Relaxed point defects in Ta2O5 (C2/c)

Each is one defect in a periodic cell, named by the atoms that it adds and removes. Nearby atoms may have rearranged, and its site needn't be the most stable one. Unless it was free, the lattice is the bulk crystal's, which may come from another functional.

One O vacancy (O59Ta24), relaxed in r2SCAN:
83
Lattice="5.0652 -7.3002 5.3944 5.0652 7.3002 5.3944 7.4411 0 21.5252" pbc="T T T"
O 1.775 0.341 3.389
Ta 3.611 -3.611 3.939
Ta 3.611 1.208 3.946
O 2.614 -2.062 4.706
O 3.612 0.294 5.54
Ta 2.977 -1.206 6.668
O 4.712 2.974 6.714
O 4.738 -1.914 6.75
O 5.833 0.301 7.901
O 5.82 5.155 7.938
O 5.809 -4.639 8.051
O 2.99 -0.236 8.232
O 6.829 -2.034 8.699
O 6.866 2.794 8.754
Ta 8.755 -1.155 9.349
Ta 5.962 -3.471 9.466
Ta 5.916 1.229 9.485
O 4.173 2.001 9.497
O 7.505 -4.597 10.146
O 7.699 0.363 10.073
O 5.212 -0.309 10.597
O 8.586 -2.206 10.846
O 8.688 2.716 10.896
O 6.09 -2.879 11.454
O 6.204 2.088 11.461
Ta 8.008 1.23 12.046
Ta 7.977 -3.718 12.072
O 9.786 0.509 12.124
Ta 5.147 -1.228 12.185
O 6.994 -0.338 12.756
O 7.038 4.541 12.779
O 7.049 -5.218 12.883
O 7.999 -2.664 13.582
O 8.026 2.173 13.613
Ta 7.346 -1.173 14.709
Ta 7.352 3.698 14.718
O 9.12 -0.475 14.815
Ta 10.891 -1.213 14.911
O 9.17 4.254 14.916
O 6.28 0.352 15.419
O 10.241 -2.693 16.018
O 7.331 -2.147 16.268
O 7.306 2.725 16.272
O 11.201 -0.315 16.88
O 8.337 0.451 17.406
Ta 6.616 1.239 17.369
O 8.437 -4.348 17.491
O 8.444 5.369 17.503
Ta 10.218 -3.667 17.589
Ta 10.087 0.807 18.022
O 9.542 -7.011 18.662
O 9.618 -2.209 18.703
O 9.54 2.571 18.741
O 10.588 -4.522 19.52
O 10.557 5.193 19.505
O 10.761 0.385 19.815
Ta 9.574 -1.13 20.233
O 7.774 -0.423 20.248
Ta 12.539 1.326 20.162
Ta 9.551 3.652 20.246
O 11.424 -2.056 20.851
O 11.422 2.806 20.875
O 8.85 -2.67 21.345
O 8.894 2.202 21.439
O 12.49 0.31 21.744
O 9.895 -0.319 22.246
O 9.888 4.551 22.191
Ta 11.748 -1.184 22.768
Ta 11.727 3.656 22.79
Ta 8.863 1.201 22.98
O 10.711 -2.751 23.515
O 10.705 2.137 23.573
O 11.717 -5.123 24.34
O 11.737 4.654 24.343
O 11.716 -0.265 24.386
O 12.851 -2.946 25.544
O 12.808 1.964 25.549
Ta 14.597 1.273 25.614
O 13.904 -0.25 26.699
O 14.913 2.106 27.568
Ta 13.957 -1.173 28.265
Ta 13.941 3.693 28.299
O 15.741 -0.331 28.916
